Relaxed structures: P4/nmm TaMoN(001) on Cm B4C(010)

8 cells of TaMoN(001) on 2 of B4C(010), with [1-10] along [100]; the film is strained by +4.0% and −1.6% in the plane and −0.6% along its normal. The learned potential PET-MAD placed the film on the substrate, for up to three pairs of terminations. DFT then relaxed up to 6 Å on each side of the interface, with the rest of the substrate held and the rest of the film rigid, and the same atoms of each slab alone.

The interface (144 B, 36 C, 32 Mo, 32 N and 32 Ta atoms), relaxed in r2SCAN+rVV10:
276
Lattice="-4.2107 7.6664 0 -5.8719 -7.6664 0 0 0 44.8" pbc="T T F"
B -7.909 -2.794 6.521
B -2.868 -2.794 6.521
B -6.504 -1.964 6.514
B -5.673 5.702 6.514
B -6.505 -3.498 7.048
B -5.674 4.168 7.048
B -7.902 -1.258 7.057
B -2.861 -1.258 7.057
B -6.783 1.477 7.575
B -1.742 1.477 7.575
B -5.41 -2.394 7.834
B -6.355 -0.844 7.809
B -1.313 -0.844 7.809
B -7.187 3.764 7.824
B -2.145 3.764 7.824
B -4.579 5.272 7.834
C -3.813 -2.364 7.854
C -5.774 0.559 7.936
C -0.733 0.559 7.936
C -7.809 2.388 7.928
C -2.768 2.388 7.928
C -2.983 5.303 7.854
B -6.448 -3.657 8.77
B -7.942 -1.081 8.767
B -2.9 -1.081 8.767
B -5.618 4.009 8.77
B -5.831 -6.647 9.184
B -5 1.019 9.184
B -8.55 1.908 9.192
B -3.508 1.908 9.192
B -7.953 -2.82 9.273
B -2.912 -2.82 9.273
B -6.437 -1.906 9.257
B -5.606 5.761 9.257
B -5.835 -4.943 9.742
B -8.56 0.198 9.735
B -3.519 0.198 9.735
B -5.004 2.723 9.742
B -4.301 -4.74 10.627
C -3.617 -3.285 10.634
C -5.771 -1.406 10.627
B -5.045 0.007 10.631
B -0.004 0.007 10.631
B -7.541 1.414 10.633
B -2.5 1.414 10.633
C -5.901 1.499 10.639
C -0.86 1.499 10.639
B -3.47 2.926 10.627
C -2.786 4.381 10.634
C -4.94 6.261 10.627
B -4.697 -2.349 10.678
B -3.866 5.317 10.678
B -5.842 -4.933 11.531
B -8.553 0.189 11.539
B -3.511 0.189 11.539
B -5.011 2.734 11.531
B -7.939 -2.817 11.99
B -2.897 -2.817 11.99
B -6.441 -1.911 12.004
B -5.611 5.756 12.004
B -5.833 -6.65 12.067
B -5.003 1.016 12.067
B -8.547 1.923 12.053
B -3.506 1.923 12.053
B -6.447 -3.645 12.518
B -7.947 -1.1 12.526
B -2.906 -1.1 12.526
B -5.617 4.022 12.518
B -2.936 -3.835 13.427
B -5.445 -2.415 13.427
C -3.792 -2.328 13.427
B -6.409 -0.895 13.427
B -1.368 -0.895 13.427
C -5.735 0.557 13.427
C -0.693 0.557 13.427
B -6.824 1.486 13.427
B -1.782 1.486 13.427
C -7.887 2.435 13.427
C -2.846 2.435 13.427
B -2.106 3.832 13.427
B -4.614 5.252 13.427
C -2.962 5.339 13.427
B -6.447 -3.645 14.335
B -7.947 -1.1 14.327
B -2.906 -1.1 14.327
B -5.617 4.022 14.335
B -5.833 -6.65 14.786
B -6.441 -1.911 14.849
B -5.003 1.016 14.786
B -8.547 1.923 14.8
B -3.506 1.923 14.8
B -5.611 5.756 14.849
B -7.939 -2.817 14.863
B -2.897 -2.817 14.863
B -5.842 -4.933 15.322
B -8.553 0.189 15.314
B -3.511 0.189 15.314
B -5.011 2.734 15.322
B -4.304 -4.728 16.222
C -3.629 -3.277 16.222
B -4.718 -2.347 16.222
C -5.782 -1.398 16.222
B -5.042 -0.002 16.222
B 0 -0.002 16.222
B -7.55 1.418 16.222
B -2.509 1.418 16.222
C -5.897 1.506 16.222
C -0.856 1.506 16.222
B -3.473 2.938 16.222
C -2.799 4.39 16.222
B -3.888 5.319 16.222
C -4.951 6.268 16.222
B -5.842 -4.933 17.123
B -8.553 0.189 17.131
B -3.511 0.189 17.131
B -5.011 2.734 17.123
B -7.939 -2.817 17.582
B -2.897 -2.817 17.582
B -6.441 -1.911 17.596
B -8.547 1.923 17.645
B -3.506 1.923 17.645
B -5.611 5.756 17.596
B -5.833 -6.65 17.659
B -5.003 1.016 17.659
B -6.447 -3.645 18.109
B -7.947 -1.1 18.118
B -2.906 -1.1 18.118
B -5.617 4.022 18.109
B -2.933 -3.822 19.015
B -5.44 -2.419 19.02
C -3.794 -2.327 19.006
B -6.41 -0.909 19.024
B -1.368 -0.901 19.028
C -5.758 0.55 18.983
C -0.699 0.558 19.002
B -6.839 1.488 18.997
B -1.791 1.49 19.008
C -2.85 2.445 19.01
C -7.89 2.456 19.002
B -2.115 3.848 19.037
B -4.615 5.254 19.053
C -2.961 5.347 19.052
B -6.459 -3.648 19.906
B -7.913 -1.114 19.939
B -2.904 -1.097 19.89
B -5.638 4.032 19.936
B -5.832 -6.677 20.35
B -5.037 1.028 20.325
B -3.519 1.932 20.371
B -8.545 1.961 20.365
B -2.923 -2.781 20.457
B -6.401 -1.967 20.496
B -5.615 5.754 20.511
B -7.925 -2.839 20.553
B -3.547 0.172 20.818
B -5.853 -4.913 20.873
B -8.519 0.222 20.883
B -5.039 2.741 20.902
C -3.795 -3.091 21.72
C -5.597 -1.526 21.747
B -5.097 -0.056 21.707
B -7.54 1.512 21.747
C -5.93 1.491 21.717
C -0.869 1.452 21.741
B -4.324 -4.583 21.796
B -2.525 1.351 21.756
B -3.477 2.926 21.838
B -4.167 7.556 21.788
C -2.792 4.338 21.873
C -4.891 6.197 21.855
B -3.849 5.266 22.174
B -4.34 -1.923 22.511
B -5.822 -5.071 22.583
B -3.628 0.086 22.578
B -8.472 0.271 22.619
B -5.087 2.611 22.673
B -5.87 -6.671 23.071
B -3.503 1.774 23.098
B -5.011 0.974 23.174
B -8.578 1.882 23.251
N -5.487 0.777 24.618
N -8.209 1.977 24.73
N -3.098 -2.955 24.837
N -6.261 -1.989 24.842
N -9.309 -1.028 24.909
N -2.192 -0.072 24.944
N -4.251 3.778 24.923
N -7.149 -4.848 24.953
Ta -8.219 -2.951 25.038
Ta -4.135 -1.089 24.969
Ta -7.373 -0.143 25.012
Ta -6.174 2.906 24.985
Ta -5.34 5.707 25.031
Ta -5.21 -3.849 25.111
Ta -6.204 -6.818 25.235
Ta -3.136 1.9 25.24
Mo -5.284 0.877 26.892
Mo -8.297 1.855 26.938
Mo -3.155 -2.943 26.987
Mo -6.219 -1.973 26.984
Mo -9.252 -1.044 27.034
Mo -4.336 3.777 27.044
Mo -7.128 -4.833 27.092
Mo -2.245 -0.101 27.076
Mo -6.083 -6.779 28.5
Mo -5.14 -3.902 28.47
Mo -8.2 -2.938 28.497
Mo -4.245 -1.026 28.468
Mo -7.259 -0.057 28.459
Mo -3.305 1.84 28.497
Mo -6.335 2.785 28.458
Mo -5.393 5.671 28.497
Ta -7.158 -4.864 30.317
Ta -3.169 -2.947 30.317
Ta -6.216 -1.989 30.317
Ta -9.263 -1.031 30.317
Ta -2.227 -0.072 30.317
Ta -5.274 0.886 30.317
Ta -8.321 1.844 30.317
Ta -4.333 3.761 30.317
N -6.105 -6.782 30.651
N -5.163 -3.907 30.651
N -8.211 -2.949 30.651
N -4.222 -1.032 30.651
N -7.269 -0.074 30.651
N -3.28 1.843 30.651
N -6.327 2.801 30.651
N -5.386 5.676 30.651
N -7.158 -4.864 32.554
N -3.169 -2.948 32.554
N -6.216 -1.99 32.554
N -9.263 -1.031 32.554
N -2.228 -0.073 32.554
N -5.275 0.885 32.554
N -8.322 1.844 32.554
N -4.333 3.76 32.554
Ta -6.105 -6.78 32.887
Ta -5.163 -3.905 32.887
Ta -8.21 -2.947 32.887
Ta -4.222 -1.031 32.887
Ta -7.269 -0.072 32.887
Ta -3.28 1.844 32.887
Ta -6.327 2.803 32.887
Ta -5.385 5.678 32.887
Mo -7.163 -4.868 34.719
Mo -3.175 -2.951 34.719
Mo -6.222 -1.993 34.719
Mo -9.269 -1.035 34.719
Mo -2.233 -0.076 34.719
Mo -5.28 0.882 34.719
Mo -8.327 1.84 34.719
Mo -4.338 3.757 34.719
Mo -6.109 -6.785 36.189
Mo -5.167 -3.91 36.189
Mo -8.214 -2.952 36.189
Mo -4.226 -1.035 36.189
Mo -7.272 -0.077 36.189
Mo -3.284 1.84 36.189
Mo -6.331 2.798 36.189
Mo -5.389 5.673 36.189
Ta -7.162 -4.87 38.003
Ta -3.173 -2.954 38.003
Ta -6.22 -1.996 38.003
Ta -9.267 -1.037 38.003
Ta -2.232 -0.079 38.003
Ta -5.279 0.879 38.003
Ta -8.326 1.838 38.003
Ta -4.337 3.754 38.003
N -6.109 -6.789 38.363
N -5.168 -3.914 38.363
N -8.214 -2.955 38.363
N -4.226 -1.039 38.363
N -7.273 -0.081 38.363
N -3.284 1.836 38.363
N -6.331 2.794 38.363
N -5.39 5.669 38.363

The strained slab of P4/nmm TaMoN(001) alone (32 Mo, 32 N and 32 Ta atoms), relaxed in r2SCAN+rVV10:
96
Lattice="-4.2107 7.6664 0 -5.8719 -7.6664 0 0 0 26.88" pbc="T T F"
N -7.218 -4.928 6.665
N -3.229 -3.011 6.665
N -6.276 -2.053 6.665
N -9.323 -1.094 6.665
N -2.287 -0.136 6.665
N -5.334 0.822 6.665
N -8.381 1.78 6.665
N -4.393 3.697 6.665
Ta -6.164 -6.844 7.049
Ta -5.224 -3.969 7.049
Ta -8.27 -3.01 7.049
Ta -4.281 -1.094 7.049
Ta -7.328 -0.136 7.049
Ta -3.34 1.781 7.05
Ta -6.387 2.74 7.049
Ta -5.445 5.615 7.049
Mo -7.218 -4.927 8.846
Mo -3.23 -3.011 8.846
Mo -6.277 -2.052 8.846
Mo -9.324 -1.094 8.846
Mo -2.288 -0.136 8.846
Mo -5.335 0.823 8.846
Mo -8.382 1.781 8.846
Mo -4.393 3.697 8.846
Mo -6.165 -6.843 10.324
Mo -5.224 -3.968 10.324
Mo -8.271 -3.01 10.324
Mo -4.282 -1.093 10.324
Mo -7.329 -0.135 10.324
Mo -3.341 1.782 10.324
Mo -6.388 2.74 10.324
Mo -5.446 5.615 10.324
Ta -7.217 -4.926 12.155
Ta -3.229 -3.009 12.155
Ta -6.276 -2.051 12.155
Ta -9.323 -1.093 12.155
Ta -2.287 -0.134 12.155
Ta -5.334 0.824 12.155
Ta -8.381 1.782 12.155
Ta -4.393 3.699 12.155
N -6.165 -6.843 12.489
N -5.223 -3.969 12.489
N -8.27 -3.01 12.489
N -4.282 -1.094 12.489
N -7.329 -0.135 12.489
N -3.34 1.781 12.489
N -6.387 2.74 12.489
N -5.445 5.614 12.489
N -7.218 -4.926 14.391
N -3.229 -3.01 14.391
N -6.276 -2.051 14.391
N -9.323 -1.093 14.391
N -2.288 -0.135 14.391
N -5.335 0.824 14.391
N -8.382 1.782 14.391
N -4.393 3.699 14.391
Ta -6.165 -6.842 14.725
Ta -5.223 -3.967 14.725
Ta -8.27 -3.009 14.725
Ta -4.282 -1.092 14.725
Ta -7.329 -0.134 14.725
Ta -3.34 1.783 14.725
Ta -6.387 2.741 14.725
Ta -5.445 5.616 14.725
Mo -7.223 -4.93 16.557
Mo -3.235 -3.013 16.557
Mo -6.282 -2.055 16.557
Mo -9.329 -1.096 16.557
Mo -2.293 -0.138 16.557
Mo -5.34 0.82 16.557
Mo -8.387 1.779 16.557
Mo -4.398 3.695 16.557
Mo -6.168 -6.847 18.026
Mo -5.227 -3.972 18.026
Mo -8.274 -3.013 18.026
Mo -4.285 -1.097 18.026
Mo -7.332 -0.139 18.026
Mo -3.344 1.778 18.026
Mo -6.391 2.736 18.026
Mo -5.449 5.611 18.026
Ta -7.222 -4.932 19.841
Ta -3.233 -3.016 19.841
Ta -6.28 -2.057 19.841
Ta -9.327 -1.099 19.841
Ta -2.291 -0.141 19.841
Ta -5.338 0.818 19.841
Ta -8.385 1.776 19.841
Ta -4.397 3.692 19.841
N -6.169 -6.851 20.201
N -5.227 -3.976 20.201
N -8.274 -3.017 20.201
N -4.286 -1.101 20.201
N -7.333 -0.142 20.201
N -3.344 1.774 20.201
N -6.391 2.733 20.201
N -5.449 5.607 20.201

The interface (144 B, 36 C, 32 Mo, 32 N and 32 Ta atoms), relaxed in r2SCAN+rVV10:
276
Lattice="-4.2107 7.6664 0 -5.8719 -7.6664 0 0 0 46.08" pbc="T T F"
B -8.148 0.156 7.01
B -3.107 0.155 7.01
B -8.437 1.666 7.258
B -3.396 1.666 7.258
B -9.61 0.518 7.639
B -4.569 0.518 7.639
B -7.966 -1.323 7.752
B -2.925 -1.323 7.752
B -7.037 1.213 8.103
B -1.996 1.214 8.103
C -7.85 2.494 8.403
C -2.809 2.494 8.403
B -6.437 -1.01 8.548
B -1.396 -1.01 8.548
C -5.767 0.466 8.495
C -0.726 0.466 8.495
B -2.971 -3.769 8.559
C -3.822 -2.376 8.556
B -2.14 3.897 8.559
C -2.992 5.29 8.556
B -5.477 -2.452 8.668
B -4.647 5.214 8.668
B -6.482 -3.641 9.432
B -5.651 4.025 9.432
B -7.948 -1.131 9.504
B -2.907 -1.131 9.504
B -8.519 1.953 9.843
B -3.478 1.953 9.843
B -5.859 -6.654 9.853
B -5.028 1.012 9.853
B -7.951 -2.816 10.011
B -2.909 -2.816 10.011
B -6.482 -1.926 10.02
B -5.651 5.741 10.02
B -5.857 -4.936 10.374
B -8.549 0.205 10.39
B -3.508 0.205 10.39
B -5.026 2.73 10.374
B -5.878 -7.653 11.299
B -4.303 -4.74 11.296
C -3.639 -3.299 11.338
B -4.714 -2.356 11.34
C -5.764 -1.384 11.328
B -5.047 0.014 11.299
B -7.539 1.423 11.279
B -2.498 1.423 11.279
C -5.902 1.493 11.28
C -0.86 1.493 11.28
B -3.472 2.927 11.296
C -2.809 4.367 11.338
B -3.884 5.31 11.34
C -4.933 6.282 11.328
B -5.842 -4.933 12.198
B -8.553 0.189 12.206
B -3.511 0.189 12.206
B -5.011 2.734 12.198
B -5.833 -6.65 12.734
B -7.939 -2.817 12.657
B -2.897 -2.817 12.657
B -6.441 -1.911 12.671
B -5.003 1.016 12.734
B -8.547 1.923 12.72
B -3.506 1.923 12.72
B -5.611 5.756 12.671
B -6.447 -3.645 13.185
B -7.947 -1.1 13.193
B -2.906 -1.1 13.193
B -5.617 4.022 13.185
B -2.936 -3.835 14.093
B -5.445 -2.415 14.093
C -3.792 -2.328 14.093
B -6.409 -0.895 14.093
B -1.368 -0.895 14.093
C -5.735 0.557 14.093
C -0.693 0.557 14.093
B -6.824 1.486 14.093
B -1.782 1.486 14.093
C -7.887 2.435 14.093
C -2.846 2.435 14.093
B -2.106 3.832 14.093
B -4.614 5.252 14.093
C -2.962 5.339 14.093
B -6.447 -3.645 15.002
B -7.947 -1.1 14.994
B -2.906 -1.1 14.994
B -5.617 4.022 15.002
B -5.833 -6.65 15.453
B -7.939 -2.817 15.53
B -2.897 -2.817 15.53
B -6.441 -1.911 15.516
B -5.003 1.016 15.453
B -8.547 1.923 15.467
B -3.506 1.923 15.467
B -5.611 5.756 15.516
B -5.842 -4.933 15.989
B -8.553 0.189 15.981
B -3.511 0.189 15.981
B -5.011 2.734 15.989
B -4.304 -4.728 16.889
C -3.629 -3.277 16.889
B -4.718 -2.347 16.889
C -5.782 -1.398 16.889
B -5.042 -0.002 16.889
B 0 -0.002 16.889
B -7.55 1.418 16.889
B -2.509 1.418 16.889
C -5.897 1.506 16.889
C -0.856 1.506 16.889
B -3.473 2.938 16.889
C -2.799 4.39 16.889
B -3.888 5.319 16.889
C -4.951 6.268 16.889
B -5.842 -4.933 17.789
B -8.553 0.189 17.798
B -3.511 0.189 17.798
B -5.011 2.734 17.789
B -7.939 -2.817 18.249
B -2.897 -2.817 18.249
B -5.833 -6.65 18.326
B -6.441 -1.911 18.262
B -5.003 1.016 18.326
B -8.547 1.923 18.312
B -3.506 1.923 18.312
B -5.611 5.756 18.262
B -6.447 -3.645 18.776
B -7.947 -1.1 18.785
B -2.906 -1.1 18.785
B -5.617 4.022 18.776
C -5.76 0.55 19.625
C -0.732 0.552 19.645
B -6.847 1.481 19.644
B -7.974 -3.815 19.703
B -2.939 -3.816 19.694
B -5.44 -2.408 19.685
C -3.792 -2.316 19.691
B -6.419 -0.899 19.671
B -1.368 -0.904 19.699
B -1.831 1.474 19.672
C -7.888 2.454 19.678
C -2.849 2.472 19.674
B -4.611 5.257 19.714
C -2.96 5.336 19.712
B -6.443 -3.627 20.608
B -7.957 -1.111 20.599
B -2.91 -1.082 20.601
B -5.634 4.048 20.628
B -5.004 1.035 20.927
B -5.865 -6.666 20.969
B -8.604 1.893 20.987
B -3.553 1.961 21.001
B -2.944 -2.801 21.141
B -6.4 -1.887 21.103
B -7.927 -2.817 21.179
B -5.608 5.772 21.166
B -5.856 -4.969 21.518
B -8.618 0.174 21.537
B -3.532 0.231 21.511
B -5.035 2.728 21.557
B -5.062 0.044 22.336
B -7.58 1.347 22.311
C -5.946 1.403 22.314
B -4.305 -4.825 22.444
C -5.705 -1.349 22.436
B -0.046 0.065 22.45
B -2.571 1.425 22.376
C -0.908 1.461 22.443
C -3.653 -3.349 22.453
B -3.528 2.855 22.533
C -2.75 4.379 22.639
B -3.853 5.319 22.656
C -4.945 6.293 22.691
B -4.877 -2.567 22.927
B -5.86 -5.161 23.267
B -5.043 2.302 23.304
B -2.63 -3.225 23.637
B -6.239 -2.004 23.72
B -7.688 -2.931 23.95
B -5.699 5.645 23.986
B -5.798 -3.575 24.137
B -6.079 3.151 24.369
N -8.259 -2.783 25.356
N -5.226 5.902 25.419
N -5.035 -3.676 25.547
N -6.004 -6.627 25.6
N -4.048 -0.8 25.588
N -7.161 0.171 25.626
N -3.108 2.048 25.64
Ta -6.97 -4.756 25.815
N -6.171 2.992 25.8
Ta -3.137 -2.69 25.881
Ta -5.985 -1.617 25.908
Ta -9.144 -0.732 25.912
Ta -2.164 0.178 25.91
Ta -5.096 1.085 25.86
Ta -8.256 2.024 25.871
Ta -4.134 3.874 25.968
Mo -8.07 -2.737 27.645
Mo -5.082 -3.694 27.725
Mo -5.255 5.872 27.676
Mo -5.99 -6.57 27.757
Mo -4.081 -0.808 27.793
Mo -7.161 0.163 27.773
Mo -3.15 2.06 27.788
Mo -6.228 3.025 27.82
Mo -7.045 -4.642 29.224
Mo -3.048 -2.735 29.239
Mo -6.104 -1.778 29.231
Mo -9.144 -0.831 29.209
Mo -2.093 0.126 29.225
Mo -5.158 1.104 29.244
Mo -8.22 2.067 29.237
Mo -4.201 3.993 29.218
Ta -5.986 -6.567 31.062
Ta -5.045 -3.692 31.062
Ta -8.091 -2.734 31.062
Ta -4.103 -0.817 31.062
Ta -7.15 0.141 31.062
Ta -3.161 2.058 31.062
Ta -6.208 3.016 31.062
Ta -5.267 5.891 31.062
N -7.039 -4.652 31.395
N -3.05 -2.735 31.395
N -6.097 -1.777 31.395
N -9.144 -0.818 31.395
N -2.109 0.14 31.395
N -5.156 1.098 31.395
N -8.203 2.056 31.395
N -4.214 3.973 31.395
N -5.987 -6.568 33.298
N -5.045 -3.693 33.298
N -8.092 -2.734 33.298
N -4.103 -0.818 33.298
N -7.15 0.141 33.298
N -3.162 2.057 33.298
N -6.209 3.015 33.298
N -5.267 5.89 33.298
Ta -7.039 -4.65 33.632
Ta -3.05 -2.734 33.632
Ta -6.097 -1.775 33.632
Ta -9.144 -0.817 33.632
Ta -2.109 0.141 33.632
Ta -5.155 1.1 33.632
Ta -8.203 2.058 33.632
Ta -4.214 3.974 33.632
Mo -5.992 -6.571 35.463
Mo -5.05 -3.696 35.463
Mo -8.097 -2.738 35.463
Mo -4.109 -0.821 35.463
Mo -7.156 0.137 35.463
Mo -3.167 2.054 35.463
Mo -6.214 3.012 35.463
Mo -5.272 5.887 35.463
Mo -7.043 -4.655 36.933
Mo -3.054 -2.738 36.933
Mo -6.101 -1.78 36.933
Mo -9.148 -0.822 36.933
Mo -2.112 0.137 36.933
Mo -5.159 1.095 36.933
Mo -8.206 2.053 36.933
Mo -4.218 3.97 36.933
Ta -5.99 -6.574 38.747
Ta -5.049 -3.699 38.747
Ta -8.096 -2.74 38.747
Ta -4.107 -0.824 38.747
Ta -7.154 0.135 38.747
Ta -3.165 2.051 38.747
Ta -6.213 3.009 38.747
Ta -5.271 5.884 38.747
N -7.043 -4.659 39.107
N -3.054 -2.742 39.107
N -6.101 -1.784 39.107
N -9.148 -0.826 39.107
N -2.113 0.133 39.107
N -5.16 1.091 39.107
N -8.207 2.05 39.107
N -4.218 3.966 39.107
